Relaxed surfaces of Co3Si7 (Im-3m)

Miller indices refer to the conventional cell with roughly a = 7.9 Å. A slab's termination, or an adsorbate's site, needn't be the most stable one. Unless it was free, the lattice is the bulk crystal's, which may come from another functional.

A (111) slab (30 Co and 70 Si atoms), relaxed in r2SCAN:
100
Lattice="11.1861 0 0 5.593 9.6874 0 0 0 25.4085" pbc="T T F"
Si 0 0 7.055
Co 2.004 1.157 7.849
Co 9.182 1.157 7.849
Co 5.593 7.373 7.849
Si 11.186 4.371 7.988
Si 9.379 7.502 7.988
Si 12.993 7.502 7.988
Si 4.167 0.66 8.136
Si 7.019 0.66 8.136
Si 2.655 3.279 8.136
Si 8.531 3.279 8.136
Si 4.081 5.748 8.136
Si 7.105 5.748 8.136
Si 11.186 2.061 8.43
Si 7.378 8.657 8.43
Si 14.995 8.657 8.43
Co 9.295 5.366 8.619
Co 13.078 5.366 8.619
Co 11.186 8.642 8.619
Si 5.593 3.229 9.221
Si 11.186 6.458 9.321
Co 5.593 1.011 10.007
Co 3.672 4.338 10.007
Co 7.514 4.338 10.007
Si 1.857 1.072 10.06
Si 9.329 1.072 10.06
Si 5.593 7.543 10.06
Si 9.784 4.025 10.423
Si 12.588 4.025 10.423
Si 8.378 6.461 10.423
Si 13.994 6.461 10.423
Si 9.78 8.889 10.423
Si 12.592 8.889 10.423
Si 3.762 2.172 10.795
Si 7.424 2.172 10.795
Co 11.186 2.21 10.844
Si 5.593 5.343 10.795
Co 7.507 8.582 10.844
Co 14.865 8.582 10.844
Si 0 0 11.533
Si 11.186 6.458 11.626
Si 5.593 1.094 12.314
Co 11.186 4.239 12.278
Si 3.744 4.297 12.314
Si 7.442 4.297 12.314
Co 9.264 7.568 12.278
Co 13.108 7.568 12.278
Si 2.794 0 12.704
Si 8.393 0 12.704
Si 1.397 2.419 12.704
Si 9.789 2.419 12.704
Si 4.196 7.268 12.704
Si 6.99 7.268 12.704
Co 3.671 2.119 13.131
Co 7.515 2.119 13.131
Co 5.593 5.449 13.131
Si 9.337 5.391 13.095
Si 13.035 5.391 13.095
Si 11.186 8.593 13.095
Si 5.593 3.229 13.783
Si 0 0 13.875
Co 1.914 1.105 14.564
Co 9.272 1.105 14.564
Si 11.186 4.344 14.614
Co 5.593 7.477 14.564
Si 9.355 7.515 14.614
Si 13.017 7.515 14.614
Si 4.187 0.798 14.985
Si 6.999 0.798 14.985
Si 2.785 3.227 14.985
Si 8.401 3.227 14.985
Si 4.191 5.662 14.985
Si 6.995 5.662 14.985
Si 11.186 2.145 15.348
Si 7.45 8.615 15.348
Si 14.922 8.615 15.348
Co 9.265 5.349 15.402
Co 13.107 5.349 15.402
Co 11.186 8.676 15.402
Si 5.593 3.229 16.088
Si 11.186 6.458 16.188
Co 5.593 1.045 16.789
Co 3.702 4.321 16.789
Co 7.485 4.321 16.789
Si 1.785 1.03 16.979
Si 9.401 1.03 16.979
Si 5.593 7.627 16.979
Si 9.674 3.939 17.272
Si 12.698 3.939 17.272
Si 8.248 6.409 17.272
Si 14.124 6.409 17.272
Si 9.76 9.027 17.272
Si 12.612 9.027 17.272
Si 3.786 2.186 17.42
Si 7.4 2.186 17.42
Si 5.593 5.316 17.42
Co 11.186 2.314 17.56
Co 7.597 8.53 17.56
Co 14.775 8.53 17.56
Si 0 0 18.354

A (111) slab (30 Co and 70 Si atoms), relaxed in r2SCAN with the first 34 atoms held:
100
Lattice="11.1861 0 0 5.593 9.6874 0 0 0 24.7329" pbc="T T F"
Si 4.195 0.807 10.449
Si 6.991 0.807 10.449
Si 2.797 3.229 10.449
Si 8.39 3.229 10.449
Si 4.195 5.651 10.449
Si 6.991 5.651 10.449
Si 11.186 2.139 10.834
Si 7.446 8.618 10.834
Si 14.926 8.618 10.834
Co 9.269 5.351 10.873
Co 13.103 5.351 10.873
Co 11.186 8.672 10.873
Si 5.593 3.229 11.605
Si 11.186 6.458 11.577
Co 5.593 1.015 12.309
Si 1.853 1.07 12.347
Si 9.333 1.07 12.347
Co 3.676 4.336 12.309
Co 7.51 4.336 12.309
Si 5.593 7.548 12.347
Si 9.788 4.036 12.733
Si 12.584 4.036 12.733
Si 8.39 6.458 12.733
Si 13.983 6.458 12.733
Si 9.788 8.88 12.733
Si 12.584 8.88 12.733
Si 3.74 2.159 13.118
Si 7.446 2.159 13.118
Si 5.593 5.369 13.118
Co 11.186 2.214 13.156
Co 7.51 8.581 13.156
Co 14.862 8.581 13.156
Si 0 0 13.86
Si 11.186 6.458 13.888
Si 0 0 7.092
Si 11.186 6.458 7.145
Co 11.186 4.123 7.866
Co 9.163 7.626 7.866
Co 13.209 7.626 7.866
Si 5.593 1.142 8.029
Si 3.785 4.273 8.029
Si 7.401 4.273 8.029
Si 2.726 0.104 8.067
Si 8.46 0.104 8.067
Si 1.453 2.309 8.067
Si 9.733 2.309 8.067
Si 4.32 7.275 8.067
Si 6.866 7.275 8.067
Si 9.39 5.421 8.456
Si 12.983 5.421 8.456
Si 11.186 8.533 8.456
Co 3.693 2.132 8.646
Co 7.493 2.132 8.646
Co 5.593 5.423 8.646
Si 5.593 3.229 9.31
Si 0 0 9.412
Co 1.937 1.118 10.089
Co 9.249 1.118 10.089
Si 11.186 4.331 10.066
Co 5.593 7.451 10.089
Si 9.344 7.522 10.066
Si 13.028 7.522 10.066
Si 5.593 1.093 14.621
Co 11.186 4.249 14.62
Si 3.743 4.297 14.621
Si 7.443 4.297 14.621
Co 9.273 7.563 14.62
Co 13.099 7.563 14.62
Si 9.776 2.446 14.994
Si 12.596 2.446 14.994
Si 7.006 7.243 14.994
Si 15.366 7.243 14.994
Si 8.416 9.686 14.994
Si 13.956 9.686 14.994
Co 3.682 2.126 15.427
Co 7.504 2.126 15.427
Co 5.593 5.436 15.427
Si 9.342 5.394 15.424
Si 13.03 5.394 15.424
Si 11.186 8.588 15.424
Si 0 0 16.148
Si 5.593 3.229 16.1
Co 1.89 1.091 16.779
Co 9.296 1.091 16.779
Co 5.593 7.505 16.779
Si 11.186 4.525 17.107
Si 9.512 7.425 17.107
Si 12.861 7.425 17.107
Si 4.06 0.762 17.311
Si 7.126 0.762 17.311
Si 11.186 2.154 17.34
Si 2.69 3.135 17.311
Si 8.496 3.135 17.311
Si 4.223 5.79 17.311
Si 6.964 5.79 17.311
Si 7.458 8.61 17.34
Si 14.914 8.61 17.34
Co 9.065 5.233 17.604
Co 13.308 5.233 17.604
Co 11.186 8.908 17.604

A (211) slab (24 Co and 56 Si atoms), relaxed in r2SCAN:
80
Lattice="6.85 0 0 0 11.1861 0 0 0 26.9366" pbc="T T F"
Si 2.315 0.047 7.231
Si 0.708 8.872 7.321
Si 3.451 4.1 7.872
Si 3.537 7.143 7.861
Si 0.668 5.605 8.104
Co 5.129 5.593 8.129
Co 3.004 1.902 8.214
Co 2.987 9.317 8.185
Si 5.233 9.372 8.167
Si 5.203 1.794 8.265
Si 0.967 1.477 9.095
Si 6.114 3.791 9.107
Si 6.063 7.377 9.149
Co 1.542 7.559 9.14
Co 1.569 3.711 9.16
Si 3.795 11.183 9.188
Co 6.106 11.169 9.242
Si 1.209 9.865 9.518
Si 2.211 5.622 10.198
Si 3.405 2.783 10.26
Si 4.537 5.583 10.272
Si 3.41 8.398 10.26
Si 5.738 1.42 11.038
Si 5.694 9.773 11.019
Co 0.695 -0.001 11.27
Co 5.291 3.683 11.349
Si 0.753 3.759 11.287
Si 0.732 7.451 11.31
Si 3.01 0.015 11.362
Co 5.276 7.507 11.364
Si 1.522 1.85 12.373
Co 3.859 1.925 12.359
Si 6.1 5.591 12.372
Si 1.516 9.338 12.42
Co 3.838 9.269 12.375
Co 1.564 5.602 12.458
Si 3.427 4.201 12.643
Si 3.422 6.995 12.673
Si 4.549 0.005 13.462
Si 5.708 2.798 13.466
Si 5.709 8.388 13.47
Si 0.018 11.181 13.475
Si 1.144 4.191 14.264
Si 1.14 6.985 14.293
Si 3.051 1.849 14.517
Co 3.003 5.584 14.479
Co 0.728 1.917 14.561
Si 5.317 5.595 14.564
Co 0.708 9.261 14.577
Si 3.045 9.336 14.563
Si 3.834 3.736 15.626
Co 6.141 3.679 15.572
Si 3.814 7.427 15.65
Co 6.125 7.504 15.588
Si 1.557 11.171 15.575
Co 3.871 0.001 15.666
Si 5.723 1.413 15.918
Si 5.679 9.766 15.898
Si 1.157 2.788 16.677
Si 0.029 5.603 16.665
Si 2.356 5.564 16.738
Si 1.162 8.403 16.676
Si 3.358 1.321 17.419
Si 0.772 0.003 17.748
Co 5.311 0.017 17.695
Co 3.025 3.627 17.797
Si 5.354 3.809 17.787
Si 5.303 7.395 17.83
Co 2.997 7.475 17.777
Si 3.6 9.709 17.842
Co 1.562 9.284 18.722
Si 6.214 9.392 18.672
Si 6.184 1.814 18.769
Co 1.58 1.869 18.752
Si 3.899 5.582 18.832
Co 6.288 5.593 18.808
Si 1.029 4.043 19.075
Si 1.116 7.086 19.064
Si 3.859 2.315 19.616
Si 2.251 11.139 19.706

A (110) slab (24 Co and 56 Si atoms), relaxed in r2SCAN:
80
Lattice="7.9098 0 0 0 11.1861 0 0 0 25.2061" pbc="T T F"
Si 1.977 2.797 7.307
Si 1.977 8.39 7.307
Si 5.266 0 7.937
Co 3.823 1.908 7.94
Co 0.132 3.685 7.94
Si 6.599 5.593 7.937
Co 0.132 7.501 7.94
Co 3.823 9.278 7.94
Si 2.624 0 8.053
Si 1.331 5.593 8.053
Si 7.786 1.213 8.164
Si 4.079 4.38 8.164
Si 4.079 6.807 8.164
Si 7.786 9.973 8.164
Si 5.243 1.835 9.74
Si 6.621 3.758 9.74
Si 6.621 7.428 9.74
Si 5.243 9.351 9.74
Co 1.21 0 9.845
Co 2.745 5.593 9.845
Co 6.651 0 9.881
Si 2.638 1.829 9.852
Si 1.317 3.764 9.852
Co 5.214 5.593 9.881
Si 1.317 7.422 9.852
Si 2.638 9.357 9.852
Si 7.896 1.436 11.168
Si 3.969 4.157 11.168
Si 3.969 7.029 11.168
Si 7.896 9.75 11.168
Si 2.651 0 11.674
Si 5.239 0 11.654
Co 3.956 1.918 11.726
Co 7.908 3.675 11.726
Si 1.304 5.593 11.674
Si 6.626 5.593 11.654
Co 7.908 7.511 11.726
Co 3.956 9.268 11.726
Si 1.977 2.797 12.621
Si 5.932 2.797 12.586
Si 1.977 8.39 12.621
Si 5.932 8.39 12.586
Si 6.606 0 13.532
Co 0.001 1.918 13.48
Co 3.953 3.675 13.48
Si 5.259 5.593 13.532
Co 3.953 7.511 13.48
Co 0.001 9.268 13.48
Si 1.284 0 13.552
Si 2.671 5.593 13.552
Si 3.941 1.436 14.038
Si 0.014 4.157 14.038
Si 0.014 7.029 14.038
Si 3.941 9.75 14.038
Co 2.696 0 15.325
Co 1.259 5.593 15.325
Co 5.165 0 15.361
Si 6.593 1.829 15.354
Si 5.272 3.764 15.354
Co 6.7 5.593 15.361
Si 5.272 7.422 15.354
Si 6.593 9.357 15.354
Si 1.288 1.835 15.466
Si 2.667 3.758 15.466
Si 2.667 7.428 15.466
Si 1.288 9.351 15.466
Si 3.831 1.213 17.042
Si 0.124 4.38 17.042
Si 0.124 6.807 17.042
Si 3.831 9.973 17.042
Si 6.578 0 17.153
Si 5.286 5.593 17.153
Si 1.311 0 17.27
Co 7.778 1.908 17.266
Co 4.086 3.685 17.266
Si 2.644 5.593 17.27
Co 4.086 7.501 17.266
Co 7.778 9.278 17.266
Si 5.932 2.797 17.9
Si 5.932 8.39 17.9

A (411) slab (36 Co and 84 Si atoms), relaxed in r2SCAN:
120
Lattice="11.1861 0 0 -5.593 11.8646 0 0 0 25.183" pbc="T T F"
Si -3.635 8.49 6.649
Si 3.635 8.49 6.649
Si 0 6.362 7.185
Si 5.593 0.744 7.481
Si -1.475 3.87 7.522
Si 1.475 3.87 7.522
Co 5.593 8.361 7.567
Co 3.595 4.457 7.832
Co 7.591 4.457 7.832
Si -1.605 8.388 7.799
Si 1.605 8.388 7.799
Co 0 2.347 8.238
Si 3.859 2.257 8.15
Si 7.327 2.257 8.15
Si 4.262 6.584 8.223
Si 6.924 6.584 8.223
Co -1.887 6.15 8.276
Co 1.887 6.15 8.276
Si 0 10.371 8.448
Si 5.593 4.018 8.735
Si 0 0.077 8.959
Si -4.187 9.399 9.058
Si 4.187 9.399 9.058
Si 1.885 1.72 9.408
Si 9.301 1.72 9.408
Co 5.593 1.78 9.625
Si 0 5.735 9.561
Co -1.884 9.751 9.587
Co 1.884 9.751 9.587
Si 2.79 4.632 9.833
Si 8.397 4.632 9.833
Co 5.593 7.58 9.912
Si 4.157 0.077 10.129
Si 7.029 0.077 10.129
Si 0 3.473 10.12
Si -1.84 7.512 10.136
Si 1.84 7.512 10.136
Co -3.681 11.378 10.141
Co 3.681 11.378 10.141
Si 5.593 5.326 10.696
Si 0 9.22 10.776
Si 4.207 2.651 11.173
Si 6.979 2.651 11.173
Si 3.801 7.053 11.299
Si 7.385 7.053 11.299
Co 1.935 3.129 11.354
Co 9.251 3.129 11.354
Si 5.593 11.048 11.36
Co 0 7.007 11.45
Si -2.838 9.909 11.699
Si 2.838 9.909 11.699
Co 5.593 0.895 11.895
Si 5.593 8.774 11.907
Si 1.837 0.9 11.967
Si 9.349 0.9 11.967
Co 3.7 4.815 11.962
Co 7.487 4.815 11.962
Si -1.426 5.264 12.132
Si 1.426 5.264 12.132
Si 0 2.59 12.556
Si 0 10.593 12.627
Si -1.426 7.919 13.051
Si 1.426 7.919 13.051
Si 3.756 0.419 13.216
Si 7.43 0.419 13.216
Co -3.7 8.368 13.221
Co 3.7 8.368 13.221
Co 0 0.424 13.288
Si 5.593 4.409 13.276
Si 2.838 3.274 13.484
Si 8.349 3.274 13.484
Co 0 6.176 13.733
Si 5.593 2.135 13.823
Co -1.935 10.054 13.829
Co 1.935 10.054 13.829
Si 3.801 6.13 13.884
Si 7.385 6.13 13.884
Si -4.207 10.532 14.01
Si 4.207 10.532 14.01
Si 0 3.963 14.407
Si 5.593 7.857 14.487
Co 3.681 1.805 15.042
Co 7.505 1.805 15.042
Si -1.84 5.671 15.047
Si 1.84 5.671 15.047
Si 1.436 1.241 15.054
Si 9.75 1.241 15.054
Si 0 9.709 15.063
Co 5.593 5.603 15.271
Si -2.79 8.551 15.35
Si 2.79 8.551 15.35
Co 1.884 3.432 15.596
Co 9.302 3.432 15.596
Si 0 7.448 15.622
Co 5.593 11.403 15.558
Si -1.885 11.463 15.775
Si 1.885 11.463 15.775
Si 4.187 3.784 16.125
Si 6.999 3.784 16.125
Si 5.593 1.241 16.224
Si 5.593 9.165 16.448
Si 0 2.812 16.735
Co -1.887 7.033 16.907
Co 1.887 7.033 16.907
Co 0 10.836 16.945
Si 4.262 6.599 16.96
Si 6.924 6.599 16.96
Si -3.859 10.926 17.033
Si 3.859 10.926 17.033
Si -1.605 4.795 17.384
Si 1.605 4.795 17.384
Co -3.595 8.726 17.351
Co 3.595 8.726 17.351
Co 5.593 4.822 17.616
Si 0 0.574 17.702
Si -1.475 9.313 17.661
Si 1.475 9.313 17.661
Si 0 6.821 17.998
Si 3.635 4.693 18.534
Si 7.551 4.693 18.534

A (411) slab (36 Co and 84 Si atoms), relaxed in r2SCAN:
120
Lattice="11.1861 0 0 -5.593 11.8646 0 0 0 25.183" pbc="T T F"
Si -3.618 8.58 6.716
Si 3.618 8.58 6.716
Si 0 6.35 7.162
Si 5.593 0.755 7.464
Si -1.48 3.869 7.535
Si 1.48 3.869 7.535
Co 5.593 8.359 7.563
Co 3.599 4.455 7.831
Co 7.587 4.455 7.831
Si -1.558 8.365 7.789
Si 1.558 8.365 7.789
Si 3.861 2.255 8.145
Si 7.325 2.255 8.145
Co 0 2.348 8.246
Si 4.257 6.589 8.213
Si 6.929 6.589 8.213
Co -1.888 6.142 8.278
Co 1.888 6.142 8.278
Si 0 10.385 8.437
Si 5.593 4.014 8.733
Si 0 0.077 8.973
Si -4.208 9.4 9.094
Si 4.208 9.4 9.094
Si 1.889 1.719 9.407
Si 9.297 1.719 9.407
Co 5.593 1.773 9.624
Si 0 5.734 9.553
Co -1.883 9.742 9.57
Co 1.883 9.742 9.57
Si 2.797 4.633 9.832
Si 8.389 4.633 9.832
Co 5.593 7.584 9.917
Si 4.149 0.073 10.129
Si 7.037 0.073 10.129
Si 0 3.476 10.132
Si -1.84 7.506 10.135
Si 1.84 7.506 10.135
Co -3.681 11.375 10.146
Co 3.681 11.375 10.146
Si 5.593 5.322 10.697
Si 0 9.215 10.767
Si 4.203 2.649 11.173
Si 6.983 2.649 11.173
Si 3.799 7.054 11.3
Si 7.387 7.054 11.3
Co 1.935 3.128 11.356
Co 9.251 3.128 11.356
Co 0 7.006 11.449
Si 5.593 11.051 11.371
Si -2.829 9.902 11.692
Si 2.829 9.902 11.692
Co 5.593 0.89 11.891
Si 5.593 8.772 11.921
Si 1.838 0.9 11.968
Si 9.348 0.9 11.968
Co 3.698 4.814 11.961
Co 7.488 4.814 11.961
Si -1.425 5.262 12.131
Si 1.425 5.262 12.131
Si 0 2.595 12.559
Si 0 10.588 12.624
Si -1.425 7.921 13.052
Si 1.425 7.921 13.052
Si 3.755 0.419 13.215
Si 7.431 0.419 13.215
Co -3.698 8.369 13.222
Co 3.698 8.369 13.222
Co 0 0.429 13.292
Si 5.593 4.41 13.262
Si 2.829 3.281 13.491
Si 8.357 3.281 13.491
Co 0 6.177 13.734
Si 5.593 2.132 13.812
Co -1.935 10.055 13.827
Co 1.935 10.055 13.827
Si 3.799 6.129 13.883
Si 7.387 6.129 13.883
Si -4.203 10.534 14.01
Si 4.203 10.534 14.01
Si 0 3.968 14.416
Si 5.593 7.861 14.486
Co 3.681 1.808 15.037
Co 7.506 1.808 15.037
Si -1.84 5.677 15.048
Si 1.84 5.677 15.048
Si 1.444 1.246 15.054
Si 9.743 1.246 15.054
Si 0 9.707 15.051
Co 5.593 5.599 15.266
Si -2.797 8.55 15.351
Si 2.797 8.55 15.351
Co 1.883 3.441 15.613
Co 9.303 3.441 15.613
Si 0 7.449 15.63
Co 5.593 11.409 15.559
Si -1.889 11.464 15.776
Si 1.889 11.464 15.776
Si 4.208 3.783 16.089
Si 6.978 3.783 16.089
Si 5.593 1.242 16.21
Si 5.593 9.169 16.45
Si 0 2.798 16.746
Co -1.888 7.041 16.905
Co 1.888 7.041 16.905
Co 0 10.835 16.937
Si 4.257 6.594 16.97
Si 6.929 6.594 16.97
Si -3.861 10.928 17.038
Si 3.861 10.928 17.038
Si -1.558 4.818 17.394
Si 1.558 4.818 17.394
Co -3.599 8.728 17.352
Co 3.599 8.728 17.352
Co 5.593 4.824 17.62
Si -1.48 9.314 17.648
Si 1.48 9.314 17.648
Si 0 0.564 17.719
Si 0 6.833 18.021
Si 3.618 4.603 18.467
Si 7.569 4.603 18.467
